Relaxed point defects in CdMg4O5 (I4/m)

Each is one defect in a periodic cell, named by the atoms that it adds and removes. Nearby atoms may have rearranged, and its site needn't be the most stable one. Unless it was free, the lattice is the bulk crystal's, which may come from another functional.

O in place of one Mg atom (Cd8Mg31O41, charge -3, atomic moments summing to 0.9 μB), loosely relaxed in r2SCAN:
80
Lattice="-6.846 6.846 0 -6.846 -6.846 0 -6.846 0 8.6801" pbc="T T T"
Cd -6.779 -6.643 0.001
Mg -7.821 -2.698 0.023
Mg -4.156 -1.467 0.023
Mg -10.938 -1.411 0.04
O -8.969 -0.857 0.01
O -2.182 -0.731 0.016
Cd -6.884 0.115 0.046
O -11.409 0.561 0.01
O -4.679 0.803 0.004
Mg -2.763 1.324 0.012
Mg -9.606 1.429 0.006
O -7.583 2.202 0.005
Mg -5.508 2.74 0.016
O -3.583 3.418 0.008
O -6.109 4.695 0.017
O -7.861 -4.677 0.071
O -6.081 -1.814 0.373
Mg -7.542 -4.733 2.148
Mg -12.987 -2.035 2.146
Mg -11.612 0.727 2.121
Mg -4.773 0.655 2.141
O -9.526 1.241 2.138
O -5.598 2.676 2.148
Cd -10.388 3.38 2.102
O -9.488 -5.605 2.195
Cd -10.204 -3.434 2.158
O -11.024 -1.268 2.219
O -4.121 -1.279 2.211
Mg -8.871 -0.705 2.19
O -13.68 -0.008 2.156
Mg -7.595 2.11 2.175
O -8.091 4.214 2.18
Mg -8.925 6.126 2.153
O -8.079 -2.653 2.258
Mg -6.118 -2.082 2.304
O -6.88 0.08 2.272
O -12.47 2.609 2.405
O -4.58 0.63 4.15
Mg -12.321 -4.143 4.171
O -7.705 2.214 4.218
Mg -9.578 -5.505 4.344
O -12.906 -2.154 4.328
Cd -13.688 0.055 4.314
O -10.282 3.434 4.338
Mg -8.221 4.133 4.304
Mg -10.949 5.484 4.328
O -10.273 -3.419 4.369
Mg -8.226 -2.7 4.414
O -6.08 -2.157 4.393
Mg -10.947 -1.346 4.351
O -15.824 -0.775 4.359
O -9.005 -0.753 4.353
O -11.5 0.753 4.394
Mg -9.547 1.355 4.356
O -14.509 2.178 4.393
Mg -12.336 2.718 4.4
Cd -6.787 0.133 4.455
O -12.445 -4.736 5.952
Mg -13.011 -1.899 6.397
O -8.134 -2.701 6.509
O -14.944 -2.604 6.451
O -11.03 -1.217 6.505
Mg -15.758 -0.725 6.54
Mg -8.918 -0.74 6.548
O -13.695 0.027 6.504
Mg -11.605 0.726 6.541
O -16.355 1.217 6.542
O -9.485 1.247 6.504
Mg -14.466 2.117 6.516
O -12.46 2.655 6.518
Cd -10.212 3.398 6.537
Mg -13.002 4.751 6.531
O -11.005 5.538 6.489
Mg -11.563 -6.273 6.617
Cd -10.607 -3.535 6.604
O -6.888 -0.186 6.579
Mg -14.241 -4.605 6.682
O -12.685 -3.376 7.595
O -16.855 3.484 8.676
Mg -15.009 4.193 8.667

O in place of one Cd atom (Cd7Mg32O41, charge -2), loosely relaxed in r2SCAN:
80
Lattice="-6.846 6.846 0 -6.846 -6.846 0 -6.846 0 8.6801" pbc="T T T"
Mg -5.609 -4.25 0.008
Mg -8.104 4.232 0.004
O -13.371 0.659 2.038
Mg -7.602 -4.613 2.065
Cd -10.271 -3.424 2.131
Mg -12.941 -2.238 2.061
Mg -6.125 -2.041 2.14
O -14.008 -0.659 2.053
Mg -8.909 -0.725 2.143
O -6.845 -0.003 2.149
Mg -11.463 0.737 2.061
Mg -4.781 0.72 2.143
Mg -7.565 2.038 2.142
O -12.414 2.82 2.149
Cd -10.269 3.422 2.129
Mg -9.073 6.103 2.061
O -9.498 -5.591 2.154
O -8.099 -2.617 2.158
O -11.04 -1.256 2.151
O -4.22 -1.225 2.16
O -9.471 1.221 2.161
O -5.592 2.611 2.158
O -8.122 4.027 2.154
Cd -13.692 -0.001 4.23
Mg -9.555 -5.51 4.32
Mg -12.354 -4.159 4.348
O -10.267 -3.428 4.309
O -12.912 -2.201 4.322
O -6.078 -2.163 4.333
Mg -10.982 -1.347 4.321
O -15.887 -0.776 4.317
O -9.023 -0.774 4.313
O -11.497 0.768 4.313
O -4.671 0.772 4.316
O -14.473 2.199 4.316
O -7.612 2.155 4.336
Mg -12.352 2.719 4.296
O -10.272 3.421 4.32
Mg -8.187 4.119 4.296
Mg -10.997 5.504 4.35
Mg -8.185 -2.687 4.353
Cd -6.846 -0.005 4.363
Mg -9.54 1.338 4.351
O -13.692 -0.002 6.439
O -12.453 -4.201 6.487
Cd -10.27 -3.427 6.495
O -8.084 -2.651 6.485
O -14.956 -2.626 6.457
Mg -12.997 -2.093 6.466
O -11.069 -1.265 6.463
Mg -15.778 -0.702 6.462
O -6.846 -0.005 6.535
Mg -11.603 0.694 6.461
O -9.497 1.232 6.488
O -16.313 1.257 6.462
Mg -14.388 2.089 6.463
O -12.429 2.617 6.458
Cd -10.271 3.42 6.494
O -11.042 5.609 6.49
Mg -11.708 -6.157 6.6
Mg -8.83 -0.695 6.602
Mg -7.535 1.982 6.588
Mg -13.004 4.855 6.592
O -14.51 -4.58 8.637
O -10.244 -3.42 8.644
Mg -15.077 -2.687 8.6
O -12.929 -2.164 8.631
Mg -10.997 -1.393 8.608
O -15.866 -0.77 8.649
O -9.109 -0.803 8.646
Cd -13.689 -0.005 8.628
O -18.268 0.805 8.644
O -11.515 0.767 8.648
Mg -16.378 1.39 8.605
O -14.446 2.153 8.631
Mg -12.311 2.683 8.6
O -12.881 4.576 8.64
Mg -17.931 -1.262 8.661
Mg -9.453 1.256 8.662
O -10.271 3.422 8.658

O in place of one Cd atom (Cd7Mg32O41, charge -4), loosely relaxed in r2SCAN:
80
Lattice="-6.846 6.846 0 -6.846 -6.846 0 -6.846 0 8.6801" pbc="T T T"
Mg -8.28 -2.569 0.043
Mg -4.1 -1.414 0.007
O -2.186 -0.86 0.006
O -8.998 -0.705 0.001
Cd -6.792 -0.012 0.006
O -4.632 0.757 0.004
Mg -9.532 1.383 0.027
Mg -8.116 4.187 0.035
O -6.128 4.646 0.021
O -10.45 -3.13 0.051
Mg -1.987 1.104 0.132
O -7.002 -5.501 0.765
Mg -12.253 0.617 1.714
Cd -10.267 -3.441 2.14
Mg -12.996 -2.131 2.134
O -11.077 -1.193 2.141
Mg -4.691 0.681 2.113
O -9.474 -5.608 2.208
O -8.087 -2.671 2.157
Mg -6.102 -2.144 2.178
O -4.189 -1.297 2.162
Mg -9.003 -0.695 2.15
O -6.79 -0.06 2.159
O -9.356 1.253 2.174
Mg -7.524 2.056 2.166
O -5.579 2.602 2.174
Cd -10.31 3.306 2.162
O -8.124 4.069 2.197
Mg -8.845 6.081 2.169
Mg -7.538 -4.747 2.392
O -13.773 -0.382 2.448
O -12.414 2.685 2.41
O -9.027 -0.861 4.248
Mg -9.565 -5.537 4.347
Mg -12.316 -4.183 4.313
O -10.231 -3.488 4.323
O -12.816 -2.272 4.34
Mg -11.013 -1.295 4.287
O -15.957 -0.715 4.28
Cd -6.849 -0.072 4.311
O -4.685 0.754 4.329
Mg -9.61 1.285 4.264
O -7.59 2.139 4.308
Mg -8.198 4.148 4.294
Mg -8.192 -2.733 4.373
O -6.069 -2.199 4.358
O -11.533 0.735 4.449
O -14.46 2.172 4.408
Mg -12.257 2.681 4.44
O -10.236 3.409 4.393
Mg -10.975 5.438 4.369
Cd -13.687 -0.077 4.474
O -14.906 -2.28 6.221
O -9.509 1.049 6.282
Mg -7.556 1.825 6.312
O -12.478 -4.254 6.451
Cd -10.29 -3.466 6.52
O -8.08 -2.685 6.489
Mg -12.986 -2.145 6.479
O -11.062 -1.329 6.532
Mg -15.857 -0.646 6.48
O -6.844 -0.065 6.483
Mg -11.518 0.697 6.548
O -16.308 1.273 6.479
Mg -14.346 2.1 6.54
O -12.364 2.702 6.541
O -11.035 5.601 6.493
Mg -11.707 -6.191 6.565
Mg -8.85 -0.778 6.583
O -13.595 0.151 6.567
Cd -10.004 3.311 6.63
Mg -12.964 4.808 6.617
O -15.032 -4.203 7.858
Mg -12.702 -4.329 8.514
O -18.243 0.78 8.57
O -12.935 -2.265 8.675
Mg -17.945 -1.259 8.665
O -14.419 2.172 8.676
Mg -12.262 2.745 8.653
O -16.996 3.43 8.675

O in place of one Cd atom (Cd7Mg32O41, charge -1, atomic moments summing to 0.9 μB), loosely relaxed in r2SCAN:
80
Lattice="-6.846 6.846 0 -6.846 -6.846 0 -6.846 0 8.6801" pbc="T T T"
Mg -8.115 4.214 0.001
O -13.402 0.588 1.736
O -9.464 -5.606 2.147
Mg -7.609 -4.579 2.06
Cd -10.27 -3.424 2.132
Mg -12.931 -2.273 2.083
Mg -6.137 -2.049 2.144
O -11.071 -1.242 2.146
Mg -8.908 -0.712 2.144
O -13.966 -0.567 2.09
Mg -4.784 0.707 2.146
Mg -11.43 0.761 2.065
Mg -7.558 2.047 2.149
Cd -10.267 3.42 2.132
Mg -9.105 6.08 2.08
O -8.108 -2.609 2.157
O -4.229 -1.249 2.16
O -6.846 -0.002 2.165
O -9.464 1.241 2.157
O -5.584 2.602 2.163
O -12.423 2.747 2.15
O -8.115 4.082 2.161
Mg -9.563 -5.505 4.313
O -10.262 -3.429 4.312
Mg -8.178 -2.7 4.347
O -12.922 -2.181 4.303
O -6.08 -2.17 4.321
Mg -10.974 -1.351 4.314
O -15.865 -0.776 4.299
O -9.023 -0.777 4.307
Cd -13.696 -0.016 4.312
O -11.542 0.759 4.265
O -4.671 0.766 4.31
Mg -9.546 1.324 4.346
O -14.448 2.15 4.265
O -7.618 2.157 4.328
Mg -12.347 2.725 4.308
O -10.274 3.412 4.321
Mg -8.197 4.107 4.319
Mg -12.359 -4.162 4.351
Cd -6.848 -0.006 4.365
Mg -11.002 5.508 4.351
O -12.459 -4.194 6.484
Cd -10.266 -3.427 6.495
O -8.077 -2.658 6.486
O -14.961 -2.615 6.463
Mg -12.997 -2.096 6.486
O -11.069 -1.267 6.462
Mg -15.79 -0.697 6.486
O -13.684 0.003 6.477
O -6.848 -0.004 6.547
Mg -11.6 0.691 6.489
O -9.508 1.225 6.486
O -16.3 1.265 6.455
Mg -14.381 2.09 6.485
O -12.424 2.615 6.463
Cd -10.268 3.419 6.501
O -11.042 5.611 6.489
Mg -11.714 -6.155 6.59
Mg -8.826 -0.697 6.601
Mg -7.539 1.976 6.585
Mg -13.002 4.864 6.597
O -14.497 -4.582 8.637
Mg -15.079 -2.679 8.606
O -12.926 -2.172 8.644
Mg -10.995 -1.385 8.61
O -18.279 0.803 8.641
Mg -16.375 1.388 8.605
O -14.449 2.169 8.641
Mg -12.307 2.691 8.611
Mg -12.418 -4.215 8.659
O -10.271 -3.422 8.652
Mg -17.924 -1.269 8.666
O -15.873 -0.761 8.654
O -9.08 -0.799 8.675
Cd -13.689 -0.002 8.656
O -11.506 0.764 8.658
Mg -9.461 1.265 8.665
O -10.274 3.43 8.657
O -12.904 4.603 8.672

O in place of one Cd atom (Cd7Mg32O41, charge -3, atomic moments summing to 0.9 μB), loosely relaxed in r2SCAN:
80
Lattice="-6.846 6.846 0 -6.846 -6.846 0 -6.846 0 8.6801" pbc="T T T"
O -10.38 -3.198 0.012
Mg -8.294 -2.553 0.006
O -6.074 -2.227 0
Mg -4.111 -1.447 0.004
Mg -11.095 -1.262 0.001
O -9.004 -0.691 0.001
Cd -6.775 0.001 0.007
O -4.587 0.792 0.001
Mg -2.367 1.151 0.002
Mg -9.55 1.384 0.009
O -7.568 2.159 0.001
Mg -8.114 4.186 0.005
O -6.098 4.637 0.01
O -7.266 -5.726 0.64
Mg -11.795 0.646 2.049
Cd -10.253 -3.458 2.135
Mg -12.974 -2.072 2.107
Mg -4.703 0.686 2.143
Cd -10.294 3.387 2.141
Mg -8.741 6.15 2.07
O -9.506 -5.621 2.224
O -8.089 -2.679 2.151
Mg -6.125 -2.145 2.154
O -11.009 -1.253 2.178
O -4.229 -1.288 2.161
Mg -8.951 -0.705 2.166
O -6.844 -0.029 2.157
O -9.456 1.248 2.183
Mg -7.541 2.072 2.159
O -12.452 2.634 2.244
O -5.577 2.617 2.178
O -8.085 4.142 2.188
Mg -7.54 -4.862 2.337
O -13.623 -0.202 2.368
Mg -12.319 -4.171 4.317
O -10.24 -3.46 4.333
O -12.866 -2.247 4.349
O -6.068 -2.211 4.324
Mg -10.981 -1.362 4.335
O -9.015 -0.827 4.299
O -15.899 -0.739 4.29
Cd -6.829 -0.062 4.319
O -4.679 0.749 4.325
Mg -9.576 1.302 4.293
O -7.618 2.149 4.311
Mg -8.194 4.152 4.302
Mg -10.97 5.469 4.334
Mg -9.569 -5.537 4.352
Mg -8.184 -2.736 4.359
Cd -13.678 -0.076 4.446
O -11.509 0.748 4.358
O -14.452 2.158 4.376
Mg -12.295 2.694 4.385
O -10.26 3.409 4.35
O -14.962 -2.409 6.313
O -9.517 1.138 6.385
Mg -7.545 1.887 6.354
O -12.462 -4.255 6.461
Cd -10.299 -3.46 6.532
O -8.074 -2.688 6.481
Mg -12.999 -2.169 6.52
O -11.074 -1.306 6.508
Mg -15.826 -0.66 6.488
O -6.848 -0.045 6.474
Mg -11.552 0.693 6.533
O -16.317 1.263 6.484
Mg -14.363 2.094 6.53
O -12.381 2.665 6.51
O -11.039 5.602 6.491
Mg -11.711 -6.185 6.597
Mg -8.832 -0.756 6.585
O -13.64 0.085 6.55
Cd -10.115 3.367 6.572
Mg -12.979 4.827 6.61
O -14.795 -4.265 8.066
Mg -12.757 -4.429 8.64
O -9.07 -0.867 8.662
O -18.291 0.784 8.66
Mg -12.275 2.739 8.664
O -16.966 3.417 8.675

O in place of one Cd atom (Cd7Mg32O41, charge +1, atomic moments summing to 0.9 μB), loosely relaxed in r2SCAN:
80
Lattice="-6.846 6.846 0 -6.846 -6.846 0 -6.846 0 8.6801" pbc="T T T"
O -6.116 -2.129 0
O -2.211 -0.825 -0.001
O -13.117 0.194 0.009
O -4.678 0.757 0.001
Mg -7.549 -4.822 2.105
Mg -12.976 -2.036 2.117
O -9.543 1.243 2.123
Cd -10.265 3.439 2.144
Mg -8.869 6.136 2.08
O -9.487 -5.616 2.164
Cd -10.261 -3.44 2.174
O -8.108 -2.635 2.161
Mg -6.15 -2.094 2.173
O -4.225 -1.262 2.161
O -11.044 -1.236 2.151
Mg -8.969 -0.712 2.165
O -13.664 -0.003 2.208
O -6.872 0.015 2.164
Mg -4.742 0.707 2.159
Mg -7.551 2.115 2.17
O -12.459 2.632 2.158
O -5.583 2.642 2.17
O -8.08 4.193 2.155
Mg -11.649 0.707 2.289
Mg -9.557 -5.507 4.32
Mg -12.36 -4.119 4.32
O -10.269 -3.429 4.346
Mg -8.195 -2.717 4.337
O -12.926 -2.154 4.349
O -6.093 -2.154 4.331
O -15.863 -0.767 4.346
O -9.012 -0.764 4.33
Cd -6.868 -0.005 4.315
O -4.689 0.765 4.312
O -7.628 2.154 4.318
O -10.278 3.417 4.328
Mg -8.194 4.13 4.338
Mg -10.975 5.483 4.307
Mg -10.973 -1.362 4.369
Cd -13.716 -0.009 4.358
O -11.535 0.761 4.363
Mg -9.56 1.338 4.356
O -14.459 2.153 4.355
Mg -12.357 2.726 4.351
Mg -11.652 -6.141 6.385
O -12.461 -4.214 6.511
Cd -10.266 -3.407 6.531
O -8.08 -2.655 6.518
O -14.954 -2.635 6.512
Mg -12.995 -2.092 6.505
O -11.07 -1.262 6.514
Mg -15.813 -0.711 6.511
O -13.72 0.015 6.513
O -6.82 0 6.458
Mg -11.589 0.707 6.52
O -9.489 1.229 6.514
Mg -14.395 2.113 6.508
O -12.428 2.642 6.502
Cd -10.26 3.405 6.502
O -11.045 5.609 6.521
Mg -8.869 -0.71 6.599
O -16.389 1.243 6.551
Mg -7.552 2.022 6.571
Mg -12.979 4.811 6.558
O -14.467 -4.636 8.679
Mg -12.457 -4.077 8.678
O -17.094 -3.424 8.678
Mg -15.071 -2.696 8.677
Mg -17.834 -1.474 8.676
Mg -10.997 -1.344 8.677
O -15.919 -0.711 8.679
Cd -13.695 0.008 8.677
O -18.683 0.642 8.678
Mg -9.471 1.252 8.678
Mg -16.291 1.404 8.677
O -14.433 2.187 8.679
Mg -12.308 2.68 8.675
O -17.27 3.229 8.678
Mg -14.901 4.247 8.676
O -12.878 4.627 8.676

Mg in place of one O atom (Cd8Mg33O39, charge +2), loosely relaxed in r2SCAN:
80
Lattice="-6.846 6.846 0 -6.846 -6.846 0 -6.846 0 8.6801" pbc="T T T"
O -7.722 -4.506 0.048
Mg -5.442 -4.055 0.047
Mg -2.774 1.42 0.013
O -7.624 2.188 0.011
O -10.236 3.45 0.033
O -3.5 3.475 0.021
O -2.102 -0.753 0.064
O -9.053 -0.736 0.059
O -11.536 0.738 0.069
Mg -13.379 -1.12 1.472
O -6.832 -0.028 2.133
Mg -7.533 1.965 2.129
O -5.57 2.468 2.12
O -9.514 -5.566 2.176
Mg -7.587 -4.639 2.179
Cd -10.228 -3.405 2.171
O -8.099 -2.609 2.187
Mg -6.111 -2.056 2.168
O -11.472 -1.324 2.207
O -4.185 -1.244 2.168
Mg -8.788 -0.682 2.17
Mg -4.774 0.685 2.161
Mg -11.483 0.804 2.213
O -9.477 1.241 2.184
O -12.421 2.677 2.165
Cd -10.196 3.458 2.183
O -7.849 4.36 2.216
Mg -9.098 6.177 2.221
Mg -12.79 -2.735 2.83
Cd -13.705 0.037 4.011
Mg -9.557 -5.497 4.343
O -10.361 -3.43 4.336
O -6.069 -2.172 4.331
O -15.889 -0.756 4.341
O -9.053 -0.762 4.292
Cd -6.846 0 4.304
O -11.497 0.791 4.346
O -14.491 2.208 4.323
O -7.569 2.223 4.331
Mg -12.359 2.722 4.34
O -10.22 3.439 4.329
Mg -8.196 -2.685 4.353
Mg -11.005 -1.305 4.446
O -4.659 0.729 4.395
Mg -9.537 1.37 4.363
Mg -8.221 4.189 4.436
Mg -11 5.501 4.385
O -12.898 -2.26 4.61
Mg -12.289 -4.298 4.665
O -6.853 -0.065 6.439
O -13.707 0.027 6.38
Mg -14.405 2.058 6.444
Mg -11.574 -6.189 6.548
Cd -10.277 -3.407 6.527
O -8.132 -2.654 6.473
O -14.967 -2.611 6.546
O -11.001 -1.215 6.549
Mg -15.754 -0.679 6.466
Mg -8.918 -0.695 6.483
Mg -11.652 0.734 6.479
O -16.363 1.262 6.533
O -9.456 1.281 6.516
Mg -7.619 2.229 6.471
O -12.459 2.669 6.494
Cd -10.308 3.431 6.519
Mg -13.009 4.782 6.485
O -11.022 5.59 6.517
Mg -13.002 -1.977 6.571
O -12.456 -4.289 6.656
Cd -13.783 -6.457 8.466
Mg -17.857 -1.362 8.63
Cd -13.686 0.037 8.601
O -11.516 0.766 8.643
Mg -15.03 4.137 8.579
O -12.981 4.728 8.558
Mg -15.073 -2.612 8.677
O -12.912 -2.128 8.676
Mg -10.965 -1.299 8.664
Mg -16.393 1.348 8.666
Mg -12.368 2.732 8.657

Mg in place of one O atom (Cd8Mg33O39, charge +4), relaxed in r2SCAN:
80
Lattice="-6.846 6.846 0 -6.846 -6.846 0 -6.846 0 8.6801" pbc="T T T"
Mg -5.701 -4.075 0.022
O -10.218 -3.428 0.005
Mg -8.214 -2.707 0.006
O -2.188 -0.874 0.013
O -9.214 -0.554 0.028
O -4.672 0.816 0.002
O -10.705 2.131 0.025
O -7.505 2.248 0.038
Mg -5.489 2.7 0.015
Mg -7.981 4.195 0.015
O -6.049 4.709 0.035
Mg -10.981 -1.647 0.16
Mg -9.049 1.363 0.614
O -9.48 -5.608 2.14
O -8.119 -2.61 2.123
O -4.212 -1.278 2.08
O -13.608 0.028 2.102
O -6.904 0.071 2.088
Mg -4.778 0.744 2.135
Cd -10.306 3.423 2.068
O -8.122 4.164 2.144
Mg -8.937 6.125 2.133
Mg -7.557 -4.764 2.19
Cd -10.233 -3.453 2.244
Mg -6.165 -2.069 2.161
Mg -12.966 -2.029 2.21
O -11.04 -1.198 2.156
O -12.448 2.671 2.177
O -5.547 2.729 2.19
Mg -8.998 -0.754 2.298
Mg -11.607 0.757 2.402
O -9.456 1.269 2.442
Mg -7.427 2.165 2.377
Cd -7.031 -0.056 4.223
O -4.723 0.739 4.174
Mg -10.982 5.495 4.167
Mg -9.56 -5.491 4.286
Mg -12.303 -4.053 4.311
O -15.865 -0.792 4.275
Cd -13.695 0.045 4.295
O -14.429 2.203 4.294
O -10.289 3.49 4.321
Mg -8.219 4.135 4.308
O -10.299 -3.437 4.426
Mg -8.255 -2.748 4.409
O -12.946 -2.136 4.354
O -6.071 -2.105 4.365
Mg -11.001 -1.379 4.434
O -9.082 -0.833 4.395
O -11.533 0.789 4.411
Mg -9.588 1.401 4.447
O -7.571 2.193 4.412
Mg -12.363 2.773 4.36
Mg -12.147 -6.176 5.977
Mg -15.544 -0.699 6.29
O -16.177 1.228 6.287
O -12.462 -4.293 6.515
Mg -12.965 -2.073 6.498
Mg -8.991 -0.739 6.531
O -13.632 0.003 6.493
O -7.023 -0.03 6.486
Mg -11.614 0.755 6.497
O -9.544 1.281 6.542
Mg -14.366 2.107 6.481
Mg -7.648 2.122 6.509
O -12.431 2.73 6.525
Cd -10.302 3.505 6.489
Mg -13.025 4.776 6.508
O -8.139 -2.699 6.583
O -14.96 -2.608 6.551
O -11.035 -1.31 6.589
Cd -10.275 -3.503 6.679
O -18.057 -0.948 6.751
Mg -17.279 0.57 7.629
Cd -13.662 -0.019 8.634
Cd -6.895 0.005 8.647
O -14.461 -4.68 8.671
O -12.895 -2.158 8.666
Mg -11.039 -1.139 8.672
Mg -9.569 1.404 8.679

Mg in place of one O atom (Cd8Mg33O39, charge +3, atomic moments summing to 0.5 μB), loosely relaxed in r2SCAN:
80
Lattice="-6.846 6.846 0 -6.846 -6.846 0 -6.846 0 8.6801" pbc="T T T"
Mg -5.663 -4.104 0.024
O -10.226 -3.416 0.007
Mg -8.21 -2.742 0.006
O -2.16 -0.847 0.002
O -9.248 -0.505 0.026
O -4.664 0.812 0.004
O -7.463 2.247 0.025
O -10.524 2.47 0
Mg -5.477 2.701 0.011
Mg -7.974 4.215 0.003
O -6.036 4.676 0.019
Mg -10.992 -1.607 0.149
Mg -9.027 1.408 0.572
O -9.491 -5.609 2.145
O -8.12 -2.603 2.12
O -4.217 -1.276 2.079
O -6.9 0.069 2.094
Mg -4.765 0.735 2.134
Cd -10.302 3.437 2.086
Mg -8.896 6.134 2.122
Mg -7.566 -4.797 2.181
Cd -10.234 -3.461 2.232
Mg -6.162 -2.082 2.161
Mg -12.981 -2.045 2.214
O -11.051 -1.235 2.19
O -13.69 -0.019 2.156
O -12.457 2.637 2.169
O -5.55 2.716 2.196
O -8.113 4.155 2.151
Mg -9.013 -0.744 2.273
Mg -11.652 0.714 2.392
O -9.471 1.258 2.403
Mg -7.429 2.163 2.375
Cd -7.03 -0.063 4.225
O -4.728 0.738 4.165
Mg -10.981 5.483 4.182
Mg -9.57 -5.5 4.307
Mg -12.306 -4.068 4.318
O -6.072 -2.129 4.345
O -15.886 -0.792 4.298
Cd -13.723 0.025 4.338
O -14.45 2.196 4.302
O -10.288 3.47 4.321
Mg -8.221 4.144 4.33
O -10.303 -3.437 4.411
Mg -8.253 -2.748 4.402
O -12.947 -2.155 4.375
Mg -11.007 -1.376 4.418
O -9.087 -0.833 4.382
O -11.546 0.774 4.411
Mg -9.598 1.392 4.424
O -7.584 2.191 4.407
Mg -12.368 2.747 4.352
Mg -12.125 -6.214 5.968
O -16.256 1.242 6.343
Mg -15.678 -0.69 6.367
O -12.456 -4.318 6.511
Mg -12.988 -2.063 6.503
Mg -8.96 -0.725 6.541
O -7.013 -0.057 6.451
O -13.683 0.007 6.516
Mg -11.618 0.748 6.504
O -9.543 1.277 6.527
Mg -14.388 2.097 6.494
Mg -7.638 2.097 6.513
O -12.431 2.708 6.505
Cd -10.303 3.489 6.493
Mg -13.017 4.764 6.507
Cd -10.267 -3.448 6.632
O -8.124 -2.694 6.564
O -14.97 -2.607 6.563
O -11.048 -1.283 6.581
O -11.119 5.853 6.652
Mg -17.443 0.684 7.736
Cd -13.656 -0.03 8.644
O -14.473 -4.682 8.671
O -12.899 -2.177 8.668
Mg -11.025 -1.153 8.671
Cd -20.337 0.059 8.65
Mg -9.536 1.357 8.676

Mg in place of one O atom (Cd8Mg33O39, charge +1, atomic moments summing to 0.7 μB), loosely relaxed in r2SCAN:
80
Lattice="-6.846 6.846 0 -6.846 -6.846 0 -6.846 0 8.6801" pbc="T T T"
Mg -5.424 -4.063 0.038
O -2.183 -0.786 0.03
O -11.435 0.767 0.041
Mg -2.775 1.409 0.001
O -7.623 2.178 0.016
O -10.238 3.442 0.033
O -3.512 3.481 0.019
O -9.031 -0.737 0.058
Mg -13.373 -1.117 1.463
Mg -7.588 -4.654 2.146
O -6.835 -0.025 2.146
Mg -7.53 1.973 2.141
O -5.566 2.468 2.136
O -9.523 -5.577 2.17
Cd -10.223 -3.404 2.168
O -8.101 -2.604 2.186
Mg -6.121 -2.06 2.17
O -11.433 -1.327 2.197
O -4.201 -1.255 2.176
Mg -8.797 -0.679 2.177
Mg -4.777 0.676 2.172
Mg -11.482 0.805 2.193
O -9.463 1.246 2.196
O -12.424 2.685 2.157
Cd -10.191 3.456 2.182
O -7.864 4.325 2.199
Mg -9.097 6.164 2.207
Mg -12.792 -2.717 2.833
Cd -13.704 0.023 3.987
Mg -9.552 -5.502 4.342
O -10.333 -3.44 4.337
O -6.074 -2.169 4.335
O -9.047 -0.769 4.298
Cd -6.853 -0.001 4.33
O -14.487 2.217 4.321
O -7.58 2.214 4.343
Mg -12.361 2.717 4.336
O -10.225 3.441 4.329
Mg -8.199 -2.69 4.353
Mg -11.006 -1.296 4.439
O -15.93 -0.763 4.354
O -4.667 0.728 4.4
O -11.469 0.808 4.353
Mg -9.534 1.373 4.367
Mg -8.221 4.196 4.43
Mg -11.011 5.497 4.389
O -12.866 -2.324 4.637
Mg -12.285 -4.299 4.662
Mg -15.75 -0.671 6.448
O -13.703 0.026 6.381
Mg -14.399 2.056 6.43
Cd -10.274 -3.403 6.527
O -8.126 -2.652 6.477
O -14.972 -2.594 6.528
O -11.014 -1.217 6.537
Mg -8.921 -0.691 6.522
O -6.863 -0.048 6.468
Mg -11.652 0.734 6.466
O -16.345 1.268 6.515
O -9.473 1.283 6.511
Mg -7.623 2.227 6.493
O -12.459 2.662 6.485
Cd -10.309 3.433 6.519
Mg -13.011 4.787 6.509
O -11.034 5.593 6.526
Mg -11.576 -6.18 6.58
Mg -13.002 -1.98 6.571
O -12.451 -4.286 6.655
Cd -13.793 -6.39 8.508
Mg -17.86 -1.348 8.635
Cd -13.682 0.037 8.604
O -11.528 0.775 8.649
Mg -15.034 4.141 8.586
O -12.969 4.661 8.573
O -14.619 -4.451 8.666
Mg -15.079 -2.59 8.668
O -12.905 -2.123 8.678
Mg -10.975 -1.306 8.662
Mg -16.37 1.353 8.66
Mg -12.364 2.726 8.662

Cd in place of one O atom (Cd9Mg32O39, charge +2), loosely relaxed in r2SCAN:
80
Lattice="-6.846 6.846 0 -6.846 -6.846 0 -6.846 0 8.6801" pbc="T T T"
O -7.611 -4.67 0.014
Mg -5.505 -4.141 0
O -10.265 -3.429 0.007
O -3.43 -3.408 0.007
Mg -10.983 -1.353 0.002
O -2.171 -0.763 0.032
Cd -6.854 0.001 0.031
O -11.501 0.774 0.005
O -4.653 0.757 0.013
Mg -2.685 1.329 0.001
O -7.617 2.197 0.01
Mg -8.189 4.159 0.003
O -6.074 4.666 0.013
Cd -13.933 -0.033 2.129
O -9.403 -5.644 2.17
Mg -7.622 -4.431 2.175
Cd -10.262 -3.444 2.166
O -8.112 -2.572 2.162
Mg -12.859 -2.357 2.178
Mg -6.156 -2.037 2.162
O -11.064 -1.254 2.167
O -4.323 -1.266 2.164
Mg -8.913 -0.709 2.162
O -6.871 0.013 2.157
Mg -4.844 0.708 2.162
Mg -11.389 0.765 2.171
O -9.466 1.253 2.163
Mg -7.573 2.042 2.162
O -12.462 2.616 2.168
O -5.594 2.588 2.164
Cd -10.289 3.395 2.166
O -8.084 4.273 2.17
Mg -9.334 5.987 2.186
Mg -9.536 -5.51 4.33
O -10.263 -3.432 4.324
O -12.914 -2.188 4.328
O -6.099 -2.192 4.339
Mg -10.982 -1.352 4.332
O -15.879 -0.769 4.31
O -9.04 -0.763 4.333
Cd -6.854 -0.001 4.283
O -11.502 0.778 4.332
O -4.655 0.757 4.319
O -14.458 2.181 4.322
O -7.614 2.195 4.317
Mg -12.35 2.705 4.333
O -10.278 3.435 4.325
Mg -8.193 4.15 4.331
Mg -12.333 -4.167 4.376
Mg -8.209 -2.679 4.385
Mg -9.533 1.353 4.368
Mg -11.03 5.478 4.395
Cd -13.638 0.005 4.548
Mg -11.564 -6.118 6.449
O -6.871 -0.002 6.381
O -12.446 -4.213 6.507
Cd -10.268 -3.425 6.506
O -14.944 -2.644 6.491
O -8.097 -2.642 6.515
Mg -12.977 -2.11 6.538
O -11.051 -1.248 6.504
Mg -15.792 -0.719 6.535
Mg -8.946 -0.716 6.464
O -16.333 1.247 6.496
O -9.49 1.247 6.512
Mg -14.414 2.106 6.545
Mg -7.572 2.105 6.454
O -12.445 2.641 6.507
Cd -10.269 3.42 6.506
Mg -12.978 4.727 6.465
O -11.061 5.599 6.509
O -13.701 0.001 6.602
Mg -11.576 0.723 6.551
Cd -6.775 0.009 8.411
Mg -15.052 -2.683 8.621
Mg -11.022 -1.364 8.621
Mg -16.38 1.354 8.637
Mg -12.335 2.681 8.636
O -12.944 -2.192 8.672
O -15.885 -0.763 8.672
